Relaxed structures from a DFT study of randomly placed interstitial O atoms in TaSi2 (P6222); 12.2 per 100 lattice sites

They can include metastable forms, forms that only their symmetry keeps from distorting, and reference structures, such as a clean host or a free molecule. Many lattices were held, and may come from another functional. Learned potentials proposed many of the starting structures, and made any amorphous part.

A periodic cell (126 Si and 63 Ta atoms), relaxed in PBEsol with the lattice free:
189
Lattice="-11.9053 4.1224 -0.0005 2.382 4.1266 -13.1281 -7.1458 -12.3737 -6.5621" pbc="T T T"
Ta -10.715 -6.186 -18.596
Ta -5.953 -6.185 -18.596
Si -13.043 -4.781 -18.596
Si -8.28 -4.78 -18.596
Si -15.529 -3.467 -18.597
Ta -7.145 -8.249 -16.408
Si -9.526 -6.936 -16.408
Si -4.764 -6.935 -16.408
Si -11.907 -5.438 -16.409
Si -7.145 -5.437 -16.409
Ta -14.288 -4.126 -16.409
Ta -9.525 -4.125 -16.409
Ta -4.763 -4.124 -16.409
Si -11.907 -2.811 -16.409
Si -7.144 -2.811 -16.409
Si -2.382 -2.81 -16.409
Si -14.287 -1.314 -16.409
Si -9.525 -1.313 -16.409
Si -4.762 -1.313 -16.409
Ta -11.906 -0.001 -16.409
Si -8.391 -8.906 -14.221
Si -10.665 -7.592 -14.22
Si -5.903 -7.591 -14.22
Ta -13.099 -6.187 -14.221
Ta -8.337 -6.186 -14.221
Ta -3.574 -6.185 -14.221
Si -15.534 -4.782 -14.222
Si -10.771 -4.781 -14.222
Si -6.009 -4.78 -14.222
Si -13.046 -3.468 -14.221
Si -8.284 -3.467 -14.22
Si -3.521 -3.467 -14.22
Ta -10.717 -2.062 -14.221
Ta -5.955 -2.061 -14.222
Ta -1.192 -2.061 -14.222
Si -13.152 -0.657 -14.222
Si -8.39 -0.657 -14.222
Si -3.627 -0.656 -14.222
Si -10.664 0.657 -14.221
Si -5.901 0.658 -14.221
Si -1.139 0.658 -14.221
Ta -8.335 2.063 -14.222
Ta -3.573 2.064 -14.222
Si -10.77 3.467 -14.223
Si -6.008 3.468 -14.223
Si -8.282 4.782 -14.222
Si -10.662 -8.905 -12.032
Si -5.9 -8.905 -12.032
Si -13.149 -7.592 -12.033
Si -8.387 -7.591 -12.033
Ta -15.477 -6.187 -12.033
Ta -10.715 -6.186 -12.033
Ta -5.952 -6.186 -12.033
Si -13.043 -4.781 -12.033
Si -8.28 -4.78 -12.033
Si -3.518 -4.78 -12.033
Si -15.53 -3.468 -12.033
Si -10.767 -3.467 -12.033
Si -6.005 -3.466 -12.033
Ta -13.095 -2.062 -12.033
Ta -8.333 -2.061 -12.033
Ta -3.571 -2.061 -12.033
Si -10.661 -0.656 -12.033
Si -5.898 -0.656 -12.033
Si -1.136 -0.655 -12.033
Si -13.148 0.657 -12.033
Si -8.385 0.658 -12.034
Si -3.623 0.658 -12.034
Ta -10.713 2.062 -12.034
Ta -5.951 2.063 -12.034
Ta -1.189 2.064 -12.034
Si -8.279 3.468 -12.034
Si -3.516 3.469 -12.034
Si 1.246 3.47 -12.034
Si -10.765 4.782 -12.034
Si -6.003 4.782 -12.034
Si -1.241 4.783 -12.034
Ta -8.331 6.187 -12.034
Si -7.146 -11.06 -9.844
Si -9.526 -9.563 -9.845
Ta -11.908 -8.25 -9.844
Ta -7.145 -8.25 -9.845
Si -14.289 -6.937 -9.845
Si -9.526 -6.936 -9.845
Si -4.764 -6.935 -9.845
Si -16.669 -5.44 -9.845
Si -11.907 -5.439 -9.845
Si -7.145 -5.438 -9.845
Ta -14.288 -4.126 -9.845
Ta -9.525 -4.126 -9.845
Ta -4.763 -4.125 -9.845
Si -11.907 -2.812 -9.845
Si -7.144 -2.811 -9.845
Si -2.382 -2.81 -9.845
Si -14.287 -1.315 -9.845
Si -9.525 -1.314 -9.845
Si -4.762 -1.313 -9.845
Ta -11.906 -0.002 -9.845
Ta -7.144 -0.001 -9.846
Ta -2.381 -0.001 -9.846
Si -9.525 1.313 -9.846
Si -4.762 1.313 -9.846
Si 0 1.314 -9.846
Si -11.905 2.81 -9.846
Si -7.143 2.811 -9.846
Si -2.38 2.811 -9.846
Ta -9.524 4.123 -9.846
Ta -4.761 4.124 -9.846
Si -7.143 5.438 -9.846
Si -9.523 6.935 -9.847
Ta -10.719 -10.312 -7.657
Ta -5.957 -10.311 -7.657
Si -13.154 -8.907 -7.657
Si -8.391 -8.906 -7.658
Si -15.428 -7.594 -7.656
Si -10.665 -7.593 -7.656
Si -5.903 -7.592 -7.656
Ta -13.099 -6.188 -7.657
Ta -8.337 -6.187 -7.658
Ta -3.575 -6.186 -7.657
Si -15.534 -4.783 -7.658
Si -10.772 -4.782 -7.658
Si -6.009 -4.782 -7.658
Si -13.046 -3.469 -7.656
Si -8.284 -3.468 -7.657
Si -3.521 -3.467 -7.656
Ta -10.717 -2.063 -7.658
Ta -5.955 -2.062 -7.658
Ta -1.192 -2.061 -7.658
Si -13.152 -0.658 -7.658
Si -8.39 -0.658 -7.659
Si -3.627 -0.657 -7.658
Si -10.664 0.656 -7.657
Si -5.901 0.657 -7.657
Si -1.139 0.658 -7.657
Ta -8.335 2.062 -7.659
Ta -3.573 2.063 -7.659
Ta 1.19 2.064 -7.659
Si -10.77 3.467 -7.659
Si -6.008 3.468 -7.659
Si -8.281 4.781 -7.658
Si -5.9 -8.906 -5.468
Si -13.149 -7.593 -5.469
Si -8.387 -7.592 -5.469
Ta -15.477 -6.188 -5.469
Ta -10.715 -6.187 -5.469
Ta -5.953 -6.187 -5.469
Si -13.043 -4.783 -5.469
Si -8.28 -4.782 -5.469
Si -3.518 -4.781 -5.469
Si -15.529 -3.469 -5.469
Si -10.767 -3.468 -5.469
Si -6.004 -3.468 -5.469
Ta -13.095 -2.063 -5.469
Ta -8.333 -2.063 -5.469
Ta -3.571 -2.062 -5.469
Si -10.661 -0.657 -5.469
Si -5.899 -0.657 -5.469
Si -1.136 -0.656 -5.469
Si -13.147 0.656 -5.47
Si -8.385 0.657 -5.47
Si -3.623 0.657 -5.47
Ta -10.713 2.062 -5.47
Ta -5.951 2.062 -5.47
Ta -1.189 2.063 -5.47
Si -8.279 3.468 -5.47
Si -10.765 4.781 -5.47
Ta -9.525 -4.127 -3.281
Ta -4.763 -4.126 -3.281
Si -11.907 -2.813 -3.281
Si -7.144 -2.812 -3.281
Si -2.382 -2.811 -3.281
Si -14.287 -1.316 -3.281
Si -9.525 -1.315 -3.282
Si -4.763 -1.314 -3.282
Ta -11.906 -0.003 -3.282
Ta -7.144 -0.002 -3.282
Ta -2.381 -0.001 -3.282
Si -9.525 1.312 -3.282
Si -4.762 1.313 -3.282
Si -11.905 2.809 -3.282
Si -7.143 2.81 -3.282
Ta -9.524 4.122 -3.283
Ta -1.192 -2.062 -1.094
Si -3.627 -0.657 -1.095
Si -5.901 0.656 -1.093
Si -1.139 0.657 -1.094
Ta -8.335 2.061 -1.095
Si -10.77 3.466 -1.095
